Relaxed structures from a DFT study of In(acac)3 adsorbed on bare Cu(111)

They can include metastable forms and reference structures, such as a clean host or a free molecule. Learned potentials proposed many of the starting structures, and made any amorphous part.

A slab (C15Cu108H21InO6), relaxed in r2SCAN+rVV10 with the first 54 atoms held:
151
Lattice="13.0813 0 0 -6.5407 11.3288 0 0 0 30" pbc="T T F"
Cu 2.907 0 5
Cu 7.267 0 5
Cu 11.628 0 5
Cu 0.727 1.259 5
Cu 5.087 1.259 5
Cu 9.448 1.259 5
Cu -1.454 2.518 5
Cu 2.907 2.518 5
Cu 7.267 2.518 5
Cu 0.727 3.776 5
Cu 5.087 3.776 5
Cu 9.448 3.776 5
Cu -1.454 5.035 5
Cu 2.907 5.035 5
Cu 7.267 5.035 5
Cu -3.634 6.294 5
Cu 0.727 6.294 5
Cu 5.087 6.294 5
Cu -1.454 7.553 5
Cu 2.907 7.553 5
Cu 7.267 7.553 5
Cu -3.634 8.811 5
Cu 0.727 8.811 5
Cu 5.087 8.811 5
Cu -5.814 10.07 5
Cu -1.454 10.07 5
Cu 2.907 10.07 5
Cu 1.454 0 7.056
Cu 5.814 0 7.056
Cu 10.174 0 7.056
Cu -0.727 1.259 7.056
Cu 3.634 1.259 7.056
Cu 7.994 1.259 7.056
Cu 1.454 2.518 7.056
Cu 5.814 2.518 7.056
Cu 10.174 2.518 7.056
Cu -0.727 3.776 7.056
Cu 3.634 3.776 7.056
Cu 7.994 3.776 7.056
Cu -2.907 5.035 7.056
Cu 1.454 5.035 7.056
Cu 5.814 5.035 7.056
Cu -0.727 6.294 7.056
Cu 3.634 6.294 7.056
Cu 7.994 6.294 7.056
Cu -2.907 7.553 7.056
Cu 1.454 7.553 7.056
Cu 5.814 7.553 7.056
Cu -5.087 8.811 7.056
Cu -0.727 8.811 7.056
Cu 3.634 8.811 7.056
Cu -2.907 10.07 7.056
Cu 1.454 10.07 7.056
Cu 5.814 10.07 7.056
Cu -0.009 2.499 9.036
Cu 10.903 1.226 9.119
Cu 2.177 1.265 9.13
Cu 6.534 1.252 9.091
Cu 4.338 2.505 9.128
Cu 8.72 2.508 9.085
Cu -2.173 3.778 9.127
Cu 2.18 3.756 9.117
Cu 6.538 3.764 9.087
Cu -0.015 5.037 9.147
Cu 4.344 5.022 9.113
Cu 8.716 5.022 9.093
Cu -2.176 6.265 9.131
Cu 2.165 6.275 9.109
Cu 6.54 6.276 9.089
Cu 0.005 7.53 9.124
Cu 4.358 7.535 9.08
Cu 8.72 7.543 9.089
Cu -2.184 8.8 9.086
Cu 2.168 8.802 9.079
Cu 6.536 8.793 9.085
Cu -4.365 10.067 9.082
Cu -0.013 10.062 9.089
Cu 4.362 10.069 9.128
Cu -2.185 11.319 9.095
Cu 2.166 11.315 9.085
Cu 6.513 11.316 9.123
Cu 0.683 3.697 11.045
Cu 0.7 1.228 11.116
Cu 5.1 1.228 11.132
Cu 9.423 1.244 11.102
Cu 7.258 2.501 11.134
Cu 11.618 2.47 11.097
Cu 5.118 3.768 11.121
Cu 9.42 3.751 11.124
Cu 2.929 5.026 11.136
Cu 7.266 5.018 11.141
Cu 5.101 6.282 11.131
Cu 9.415 6.282 11.117
Cu 7.265 7.53 11.129
Cu -1.466 7.569 11.121
Cu 2.932 7.594 11.084
Cu -3.639 8.794 11.12
Cu 0.714 8.831 11.132
Cu 5.097 8.772 11.116
Cu 7.274 10.035 11.097
Cu -1.464 10.061 11.142
Cu 2.876 10.062 11.114
Cu -3.637 11.292 11.127
Cu 0.712 11.32 11.132
Cu 0.718 6.347 11.215
Cu 2.94 2.482 11.26
Cu -1.494 5.039 11.299
Cu 5.064 11.267 11.341
O 1.726 5.47 12.824
O 2.598 2.89 13.243
In -0.016 2.671 13.383
O -1.189 4.739 13.397
H -2.087 7.291 13.582
H 2.707 7.81 13.722
H 4.559 10.057 13.734
C 5.043 11.027 13.738
H -3.385 6.124 13.771
H 5.122 2.31 13.936
C 2.386 5.725 13.902
H 6.523 8.849 13.943
H 8.684 1.337 13.987
H -4.98 9.683 13.976
H 2.419 10.903 13.979
C 10.747 0.797 14.101
C 3.352 3.444 14.115
C 6.433 11.011 14.079
O 0.605 0.708 14.237
O 11.149 1.979 14.272
C -2.49 6.526 14.26
C 9.297 0.528 14.388
C -1.482 5.435 14.43
C 2.263 7.111 14.447
C 7.081 9.686 14.364
C 3.225 4.788 14.507
H 1.206 7.377 14.525
C 4.409 2.581 14.727
H 3.956 1.651 15.074
H -2.763 6.997 15.203
O 0.547 3.387 15.297
H 3.826 5.126 15.341
H 2.754 7.231 15.411
H 9.163 0.516 15.475
H 4.947 3.073 15.536
H 7.137 9.564 15.45
C -0.895 5.252 15.687
C 0.079 4.307 16.035
H -1.209 5.93 16.468
H 1.751 4.513 17.317
C 0.674 4.354 17.414
H 0.539 3.384 17.896
H 0.244 5.137 18.035

A slab (C15Cu108H21InO6), relaxed in r2SCAN+rVV10 with the first 54 atoms held:
151
Lattice="13.0813 0 0 -6.5407 11.3288 0 0 0 30" pbc="T T F"
Cu 2.907 0 5
Cu 7.267 0 5
Cu 11.628 0 5
Cu 0.727 1.259 5
Cu 5.087 1.259 5
Cu 9.448 1.259 5
Cu -1.454 2.518 5
Cu 2.907 2.518 5
Cu 7.267 2.518 5
Cu 0.727 3.776 5
Cu 5.087 3.776 5
Cu 9.448 3.776 5
Cu -1.454 5.035 5
Cu 2.907 5.035 5
Cu 7.267 5.035 5
Cu -3.634 6.294 5
Cu 0.727 6.294 5
Cu 5.087 6.294 5
Cu -1.454 7.553 5
Cu 2.907 7.553 5
Cu 7.267 7.553 5
Cu -3.634 8.811 5
Cu 0.727 8.811 5
Cu 5.087 8.811 5
Cu -5.814 10.07 5
Cu -1.454 10.07 5
Cu 2.907 10.07 5
Cu 1.454 0 7.056
Cu 5.814 0 7.056
Cu 10.174 0 7.056
Cu -0.727 1.259 7.056
Cu 3.634 1.259 7.056
Cu 7.994 1.259 7.056
Cu 1.454 2.518 7.056
Cu 5.814 2.518 7.056
Cu 10.174 2.518 7.056
Cu -0.727 3.776 7.056
Cu 3.634 3.776 7.056
Cu 7.994 3.776 7.056
Cu -2.907 5.035 7.056
Cu 1.454 5.035 7.056
Cu 5.814 5.035 7.056
Cu -0.727 6.294 7.056
Cu 3.634 6.294 7.056
Cu 7.994 6.294 7.056
Cu -2.907 7.553 7.056
Cu 1.454 7.553 7.056
Cu 5.814 7.553 7.056
Cu -5.087 8.811 7.056
Cu -0.727 8.811 7.056
Cu 3.634 8.811 7.056
Cu -2.907 10.07 7.056
Cu 1.454 10.07 7.056
Cu 5.814 10.07 7.056
Cu 6.529 8.793 9.037
Cu 2.171 1.235 9.109
Cu 6.54 1.243 9.09
Cu 10.902 1.232 9.128
Cu -0.003 2.496 9.113
Cu 4.358 2.501 9.079
Cu 8.719 2.508 9.091
Cu 2.166 3.765 9.08
Cu 6.536 3.756 9.085
Cu 10.892 3.767 9.087
Cu -0.015 5.025 9.089
Cu 4.358 5.034 9.127
Cu 8.713 5.028 9.085
Cu -2.189 6.282 9.093
Cu 2.166 6.279 9.085
Cu 6.511 6.278 9.118
Cu -0.008 7.546 9.088
Cu 4.363 7.521 9.123
Cu -4.362 7.559 9.127
Cu -2.207 8.799 9.131
Cu 2.18 8.805 9.082
Cu -4.352 10.056 9.148
Cu -0.008 10.06 9.086
Cu 4.367 10.069 9.13
Cu -2.202 11.321 9.124
Cu 2.175 11.319 9.095
Cu 6.524 11.317 9.118
Cu 7.22 9.989 11.048
Cu 0.707 1.273 11.137
Cu 5.111 1.256 11.132
Cu 9.415 1.253 11.133
Cu 7.267 2.499 11.133
Cu 11.605 2.538 11.122
Cu 2.93 2.558 11.085
Cu 5.095 3.744 11.114
Cu 0.71 3.78 11.132
Cu 9.438 3.758 11.134
Cu -1.467 5.024 11.141
Cu 2.867 5.021 11.116
Cu 7.267 5.004 11.102
Cu 0.708 6.278 11.129
Cu 9.439 6.254 11.124
Cu -1.447 7.517 11.117
Cu 2.873 7.539 11.096
Cu 7.23 7.517 11.095
Cu 0.714 8.797 11.119
Cu 5.073 8.769 11.115
Cu 2.877 10.048 11.127
Cu -1.433 10.065 11.121
Cu 0.724 11.314 11.142
Cu 2.959 0.015 11.215
Cu 11.581 0.009 11.261
Cu 5.044 6.24 11.338
Cu -3.61 8.774 11.3
O 1.697 0.433 12.817
O 5.572 11.227 13.243
O -4.025 8.869 13.399
In 6.678 8.853 13.383
H -1.366 9.331 13.587
H 3.258 2.418 13.732
H 4.226 5.194 13.736
C 4.829 6.095 13.742
H -1.738 7.626 13.773
C 1.596 1.118 13.906
H 2.202 6.307 13.936
H 10.35 1.783 13.957
H 6.022 3.754 13.981
H 7.689 4.388 13.984
H 2.149 8.092 13.976
C 12.22 0.82 14.123
C 6.198 5.912 14.104
C 4.127 7.295 14.08
O 4.665 8.422 14.237
O 7.026 6.847 14.274
C -1.831 8.601 14.264
C 6.684 4.519 14.388
C 2.654 7.204 14.361
C -3.277 8.936 14.436
H 3.612 0.895 14.532
C 0.369 1.372 14.519
C 2.864 1.687 14.454
C 10.946 1.3 14.743
H 10.371 0.44 15.091
H -1.285 8.594 15.207
O 7.021 9.685 15.303
H 0.366 2.051 15.362
H 2.726 2.17 15.42
H 2.518 7.188 15.448
H 6.745 4.397 15.475
H 11.106 2.01 15.553
C -3.731 9.332 15.699
C -5.034 9.708 16.049
H -2.989 9.376 16.485
C -5.294 10.213 17.44
H -5.702 11.225 17.368
H 7.018 9.594 17.907
H -4.402 10.222 18.062

A slab (C15Cu108H21InO6), relaxed in r2SCAN+rVV10 with the first 54 atoms held:
151
Lattice="13.0813 0 0 -6.5407 11.3288 0 0 0 30" pbc="T T F"
Cu 2.907 0 5
Cu 7.267 0 5
Cu 11.628 0 5
Cu 0.727 1.259 5
Cu 5.087 1.259 5
Cu 9.448 1.259 5
Cu -1.454 2.518 5
Cu 2.907 2.518 5
Cu 7.267 2.518 5
Cu 0.727 3.776 5
Cu 5.087 3.776 5
Cu 9.448 3.776 5
Cu -1.454 5.035 5
Cu 2.907 5.035 5
Cu 7.267 5.035 5
Cu -3.634 6.294 5
Cu 0.727 6.294 5
Cu 5.087 6.294 5
Cu -1.454 7.553 5
Cu 2.907 7.553 5
Cu 7.267 7.553 5
Cu -3.634 8.811 5
Cu 0.727 8.811 5
Cu 5.087 8.811 5
Cu -5.814 10.07 5
Cu -1.454 10.07 5
Cu 2.907 10.07 5
Cu 1.454 0 7.056
Cu 5.814 0 7.056
Cu 10.174 0 7.056
Cu -0.727 1.259 7.056
Cu 3.634 1.259 7.056
Cu 7.994 1.259 7.056
Cu 1.454 2.518 7.056
Cu 5.814 2.518 7.056
Cu 10.174 2.518 7.056
Cu -0.727 3.776 7.056
Cu 3.634 3.776 7.056
Cu 7.994 3.776 7.056
Cu -2.907 5.035 7.056
Cu 1.454 5.035 7.056
Cu 5.814 5.035 7.056
Cu -0.727 6.294 7.056
Cu 3.634 6.294 7.056
Cu 7.994 6.294 7.056
Cu -2.907 7.553 7.056
Cu 1.454 7.553 7.056
Cu 5.814 7.553 7.056
Cu -5.087 8.811 7.056
Cu -0.727 8.811 7.056
Cu 3.634 8.811 7.056
Cu -2.907 10.07 7.056
Cu 1.454 10.07 7.056
Cu 5.814 10.07 7.056
Cu 6.536 1.247 9.041
Cu 2.188 1.239 9.135
Cu 10.888 1.25 9.107
Cu -0.007 2.516 9.083
Cu 4.341 2.506 9.113
Cu 8.707 2.49 9.123
Cu 6.53 3.75 9.103
Cu 2.175 3.751 9.122
Cu 10.891 3.765 9.09
Cu -0.01 5.031 9.088
Cu 4.349 5.021 9.099
Cu 8.705 5.021 9.087
Cu -2.194 6.279 9.089
Cu 2.169 6.281 9.091
Cu 6.528 6.271 9.088
Cu -0.013 7.541 9.091
Cu 4.35 7.535 9.093
Cu -4.362 7.556 9.115
Cu 2.174 8.798 9.084
Cu 6.537 8.789 9.087
Cu -4.357 10.069 9.135
Cu -0.022 10.058 9.112
Cu 4.359 10.054 9.087
Cu 2.188 11.323 9.093
Cu 6.538 11.316 9.08
Cu -2.194 8.815 9.16
Cu -2.189 11.304 9.168
Cu 7.308 0.003 11.067
Cu 0.638 1.257 11.084
Cu 5.145 1.285 11.087
Cu 11.61 2.519 11.133
Cu 0.687 3.781 11.126
Cu 5.08 3.79 11.147
Cu 9.435 3.765 11.116
Cu -1.471 5.013 11.134
Cu 2.889 5.042 11.14
Cu 7.255 5.015 11.139
Cu 0.717 6.272 11.135
Cu 5.068 6.276 11.142
Cu 9.429 6.252 11.126
Cu -1.456 7.494 11.119
Cu 2.899 7.529 11.138
Cu 7.221 7.504 11.119
Cu 0.753 8.769 11.113
Cu 5.06 8.779 11.132
Cu 2.905 10.041 11.109
Cu 7.182 10.044 11.091
Cu 5.061 11.304 11.129
Cu 9.465 1.249 11.217
Cu 7.257 2.508 11.163
Cu 2.883 2.568 11.205
Cu -3.678 8.728 11.207
Cu -3.66 11.313 11.217
Cu -1.399 10.013 11.261
O 2.762 1.342 12.848
O -4.063 9.923 12.863
O -1.163 10.309 13.33
In 6.448 1.064 13.384
H -2.198 7.857 13.541
C 2.096 1.279 13.942
H 1.242 3.215 13.932
H 9.153 4.654 13.911
H -0.479 7.804 13.892
H 7.032 8.49 13.949
H 3.297 9.438 13.885
C -4.713 10.13 13.947
C 9.685 1.4 14.109
H 10.762 1.509 14.078
H 10.696 3.824 14.246
C 9.179 0.096 14.29
C 8.924 2.575 14.307
C -1.442 8.152 14.282
H 4.627 10.569 14.252
O 1.404 11.123 14.345
O 7.659 2.615 14.381
C -1.41 9.64 14.395
C 1.629 0.078 14.49
C 9.64 3.879 14.51
C 3.601 10.292 14.496
C 1.822 2.583 14.617
C 7.788 8.924 14.616
H -4.518 8.164 14.74
H 2.771 3.097 14.791
O 5.142 1.225 15.07
H -1.653 7.66 15.23
H 1.075 0.14 15.417
H 3.549 9.977 15.543
H 1.279 2.469 15.554
H 9.543 4.169 15.561
H 7.333 9.153 15.578
C -1.666 10.245 15.628
C 4.811 0.295 15.874
H -1.91 9.59 16.454
H 3.435 1.425 17.024
C 4.293 0.773 17.201
H 5.059 1.381 17.686
H -2.542 11.286 17.857

A slab (C15Cu108H21InO6), relaxed in r2SCAN+rVV10 with the first 54 atoms held:
151
Lattice="13.0813 0 0 -6.5407 11.3288 0 0 0 30" pbc="T T F"
Cu 2.907 0 5
Cu 7.267 0 5
Cu 11.628 0 5
Cu 0.727 1.259 5
Cu 5.087 1.259 5
Cu 9.448 1.259 5
Cu -1.454 2.518 5
Cu 2.907 2.518 5
Cu 7.267 2.518 5
Cu 0.727 3.776 5
Cu 5.087 3.776 5
Cu 9.448 3.776 5
Cu -1.454 5.035 5
Cu 2.907 5.035 5
Cu 7.267 5.035 5
Cu -3.634 6.294 5
Cu 0.727 6.294 5
Cu 5.087 6.294 5
Cu -1.454 7.553 5
Cu 2.907 7.553 5
Cu 7.267 7.553 5
Cu -3.634 8.811 5
Cu 0.727 8.811 5
Cu 5.087 8.811 5
Cu -5.814 10.07 5
Cu -1.454 10.07 5
Cu 2.907 10.07 5
Cu 1.454 0 7.056
Cu 5.814 0 7.056
Cu 10.174 0 7.056
Cu -0.727 1.259 7.056
Cu 3.634 1.259 7.056
Cu 7.994 1.259 7.056
Cu 1.454 2.518 7.056
Cu 5.814 2.518 7.056
Cu 10.174 2.518 7.056
Cu -0.727 3.776 7.056
Cu 3.634 3.776 7.056
Cu 7.994 3.776 7.056
Cu -2.907 5.035 7.056
Cu 1.454 5.035 7.056
Cu 5.814 5.035 7.056
Cu -0.727 6.294 7.056
Cu 3.634 6.294 7.056
Cu 7.994 6.294 7.056
Cu -2.907 7.553 7.056
Cu 1.454 7.553 7.056
Cu 5.814 7.553 7.056
Cu -5.087 8.811 7.056
Cu -0.727 8.811 7.056
Cu 3.634 8.811 7.056
Cu -2.907 10.07 7.056
Cu 1.454 10.07 7.056
Cu 5.814 10.07 7.056
Cu 2.181 1.248 9.085
Cu 6.54 1.251 9.106
Cu 10.893 1.252 9.105
Cu -0.016 2.503 9.112
Cu 4.356 2.501 9.087
Cu 8.722 2.513 9.118
Cu 2.18 3.765 9.087
Cu 6.539 3.767 9.11
Cu -0.018 5.022 9.124
Cu 4.359 5.027 9.089
Cu 8.712 5.016 9.132
Cu -2.181 6.262 9.101
Cu 2.179 6.279 9.088
Cu 6.54 6.274 9.122
Cu -0.011 7.535 9.089
Cu 4.353 7.544 9.092
Cu 8.705 7.549 9.063
Cu -2.195 8.805 9.087
Cu 2.173 8.796 9.086
Cu 6.531 8.801 9.098
Cu -4.368 10.047 9.109
Cu -0.018 10.052 9.1
Cu 4.351 10.055 9.09
Cu -2.183 11.308 9.102
Cu 2.175 11.321 9.106
Cu 6.538 11.318 9.087
Cu 10.898 3.771 9.173
Cu 0.747 1.217 11.127
Cu 5.06 1.239 11.132
Cu 9.422 1.17 11.133
Cu 7.207 2.45 11.135
Cu 2.902 2.49 11.134
Cu 0.761 3.744 11.117
Cu 5.026 3.762 11.111
Cu 2.895 5.022 11.135
Cu 0.755 6.3 11.119
Cu 5.043 6.291 11.137
Cu 9.417 6.343 11.082
Cu 2.9 7.539 11.139
Cu -1.446 7.575 11.087
Cu 7.237 7.565 11.147
Cu 0.728 8.793 11.117
Cu 5.07 8.788 11.141
Cu 2.9 10.028 11.132
Cu 7.262 10.05 11.141
Cu -3.644 11.31 11.12
Cu 0.707 11.289 11.134
Cu 5.106 11.26 11.109
Cu -1.374 2.454 11.177
Cu 9.468 3.813 11.172
Cu 7.186 5.09 11.188
Cu -3.646 8.797 11.157
Cu -1.464 10.067 11.191
Cu -1.393 5.041 11.26
O 10.219 2.381 12.708
O 7.9 3.806 12.668
O -1.632 5.287 13.336
In -2.867 7.31 13.378
H 0.175 3.361 13.559
H 2.008 0.142 13.829
H 1.36 8.796 13.838
C 9.917 2.162 13.942
C 7.839 3.52 13.924
H 0.949 4.889 13.927
H 5.771 3.923 14.129
H 10.824 0.278 14.232
C 0.221 4.164 14.308
C -1.537 10.251 14.253
H -1.089 11.235 14.251
C -1.107 4.836 14.414
O -1.029 7.929 14.377
O -3.617 9.105 14.404
C -0.668 9.151 14.376
C -2.94 10.18 14.386
H 3.432 1.013 14.453
C 8.774 2.693 14.549
H 1.068 10.445 14.45
C 2.819 0.12 14.565
H 11.872 1.635 14.591
C 0.799 9.395 14.564
C 10.847 1.271 14.696
C 6.701 4.125 14.671
H 6.833 5.211 14.684
O 9.417 6.218 15.05
H 0.57 3.761 15.258
H 2.354 0.111 15.555
H 8.626 2.479 15.599
H 1.09 9.046 15.559
H 10.588 1.187 15.75
H 6.625 3.755 15.692
C -1.737 4.946 15.658
C -2.981 5.548 15.892
H -1.244 4.487 16.504
H 8.466 5.003 17.132
C 9.471 5.414 17.249
H 9.354 6.409 17.686
H 10.048 4.784 17.922

The free adsorbate (C15H21InO6), relaxed in r2SCAN+rVV10:
43
C15H21InO6
In -0.003 -0.22 -0.068
C 0.995 1.91 3.672
C 0.151 1.385 2.544
O 0.72 0.515 1.813
C -1.157 1.865 2.394
C -2.093 1.452 1.436
C -3.477 2.037 1.469
O -1.896 0.599 0.514
H 1.281 1.075 4.316
H 0.486 2.667 4.264
H 1.917 2.323 3.261
H -1.485 2.61 3.105
H -4.199 1.227 1.589
H -3.609 2.764 2.267
H -3.685 2.506 0.506
C 1.707 3.478 -1.794
C 1.64 2.047 -1.34
O 0.478 1.644 -1.015
C 2.816 1.284 -1.32
C 2.929 -0.067 -0.964
C 4.275 -0.731 -1.047
O 1.985 -0.823 -0.572
H 1.31 4.118 -1.004
H 2.716 3.794 -2.048
H 1.055 3.605 -2.66
H 3.723 1.783 -1.63
H 5.053 -0.064 -1.411
H 4.545 -1.103 -0.057
H 4.201 -1.6 -1.703
C -1.382 -4.24 1.139
C -1.131 -3.057 0.247
O -0.436 -2.132 0.775
C -1.657 -3.061 -1.052
C -1.502 -2.058 -2.017
C -2.113 -2.252 -3.376
O -0.875 -0.962 -1.869
H -1.907 -3.902 2.034
H -1.961 -5.021 0.651
H -0.423 -4.645 1.468
H -2.225 -3.932 -1.343
H -2.626 -3.206 -3.475
H -1.328 -2.178 -4.131
H -2.814 -1.437 -3.567

A slab (C15Cu108H21InO6), relaxed in rev-vdW-DF2 with the first 54 atoms held:
151
Lattice="13.2553 0 0 -6.6277 11.4794 0 0 0 30.399" pbc="T T F"
Cu 2.946 0 5.066
Cu 7.364 0 5.066
Cu 11.783 0 5.066
Cu 0.737 1.276 5.066
Cu 5.155 1.276 5.066
Cu 9.574 1.276 5.066
Cu -1.473 2.551 5.066
Cu 2.946 2.551 5.066
Cu 7.364 2.551 5.066
Cu 0.737 3.826 5.066
Cu 5.155 3.826 5.066
Cu 9.574 3.826 5.066
Cu -1.473 5.102 5.066
Cu 2.946 5.102 5.066
Cu 7.364 5.102 5.066
Cu -3.682 6.378 5.066
Cu 0.737 6.378 5.066
Cu 5.155 6.378 5.066
Cu -1.473 7.654 5.066
Cu 2.946 7.654 5.066
Cu 7.364 7.654 5.066
Cu -3.682 8.928 5.066
Cu 0.737 8.928 5.066
Cu 5.155 8.928 5.066
Cu -5.891 10.204 5.066
Cu -1.473 10.204 5.066
Cu 2.946 10.204 5.066
Cu 1.473 0 7.15
Cu 5.891 0 7.15
Cu 10.309 0 7.15
Cu -0.737 1.276 7.15
Cu 3.682 1.276 7.15
Cu 8.1 1.276 7.15
Cu 1.473 2.551 7.15
Cu 5.891 2.551 7.15
Cu 10.309 2.551 7.15
Cu -0.737 3.826 7.15
Cu 3.682 3.826 7.15
Cu 8.1 3.826 7.15
Cu -2.946 5.102 7.15
Cu 1.473 5.102 7.15
Cu 5.891 5.102 7.15
Cu -0.737 6.378 7.15
Cu 3.682 6.378 7.15
Cu 8.1 6.378 7.15
Cu -2.946 7.654 7.15
Cu 1.473 7.654 7.15
Cu 5.891 7.654 7.15
Cu -5.155 8.928 7.15
Cu -0.737 8.928 7.15
Cu 3.682 8.928 7.15
Cu -2.946 10.204 7.15
Cu 1.473 10.204 7.15
Cu 5.891 10.204 7.15
Cu 11.04 1.247 9.217
Cu 6.619 1.264 9.21
Cu -0.011 2.53 9.164
Cu 4.392 2.534 9.245
Cu 8.832 2.537 9.206
Cu -2.203 3.826 9.25
Cu 2.201 3.802 9.246
Cu 6.623 3.809 9.205
Cu 4.397 5.084 9.232
Cu 8.83 5.084 9.211
Cu 2.19 6.354 9.23
Cu 6.625 6.355 9.209
Cu 0.003 7.624 9.245
Cu 4.415 7.631 9.202
Cu 8.832 7.64 9.208
Cu -2.217 8.912 9.206
Cu 2.192 8.915 9.201
Cu 6.619 8.905 9.206
Cu -4.426 10.194 9.204
Cu -0.017 10.191 9.21
Cu 4.41 10.188 9.228
Cu -2.219 11.466 9.216
Cu 2.192 11.46 9.206
Cu 6.607 11.464 9.226
Cu 2.2 1.278 9.257
Cu -0.016 5.096 9.283
Cu -2.206 6.342 9.251
Cu 11.758 2.485 11.244
Cu 0.68 3.727 11.223
Cu 2.967 7.691 11.231
Cu 0.694 1.223 11.28
Cu 5.167 1.235 11.28
Cu 9.546 1.251 11.253
Cu 7.352 2.525 11.285
Cu 5.186 3.811 11.267
Cu 9.54 3.793 11.275
Cu 2.97 5.083 11.278
Cu 7.359 5.079 11.291
Cu 5.165 6.362 11.281
Cu 9.534 6.361 11.261
Cu 7.354 7.628 11.282
Cu -1.492 7.662 11.271
Cu -3.695 8.904 11.272
Cu 0.72 8.943 11.283
Cu 5.157 8.894 11.279
Cu -1.488 10.187 11.292
Cu 2.919 10.19 11.276
Cu 7.359 10.165 11.252
Cu -3.693 11.432 11.28
Cu 0.721 11.462 11.284
Cu 2.98 2.502 11.401
Cu 0.719 6.428 11.369
Cu 5.12 11.415 11.363
Cu -1.523 5.1 11.458
O 1.79 5.552 12.964
O 2.653 2.945 13.363
In -0.136 2.627 13.581
O -1.236 4.778 13.569
H -2.22 7.302 13.798
H -3.5 6.096 13.987
H 2.616 7.894 13.984
H 8.755 1.288 14.114
C 2.401 5.775 14.089
H -5.206 9.786 14.126
H 5.108 2.261 14.224
C 3.363 3.476 14.291
H 4.518 10.18 14.293
C 5.012 11.152 14.295
H 6.48 8.964 14.428
O 0.543 0.695 14.485
C 10.809 0.804 14.492
O 11.207 2.017 14.528
C -2.603 6.514 14.474
H 2.39 11.04 14.527
C 6.422 11.143 14.462
C -1.568 5.438 14.626
C 9.337 0.59 14.737
C 3.222 4.821 14.7
C 2.218 7.138 14.688
C 7.111 9.822 14.699
H 1.142 7.346 14.799
C 4.36 2.581 14.971
H 3.845 1.671 15.317
H -2.881 6.971 15.432
O 0.531 3.417 15.468
H 3.777 5.136 15.584
H 2.718 7.243 15.659
H 9.115 0.83 15.79
H 4.874 3.069 15.809
H 7.373 9.749 15.768
C -0.994 5.226 15.889
C 0.015 4.304 16.227
H -1.345 5.872 16.692
H 1.679 4.533 17.541
C 0.598 4.341 17.618
H 0.481 3.352 18.085
H 0.136 5.106 18.253
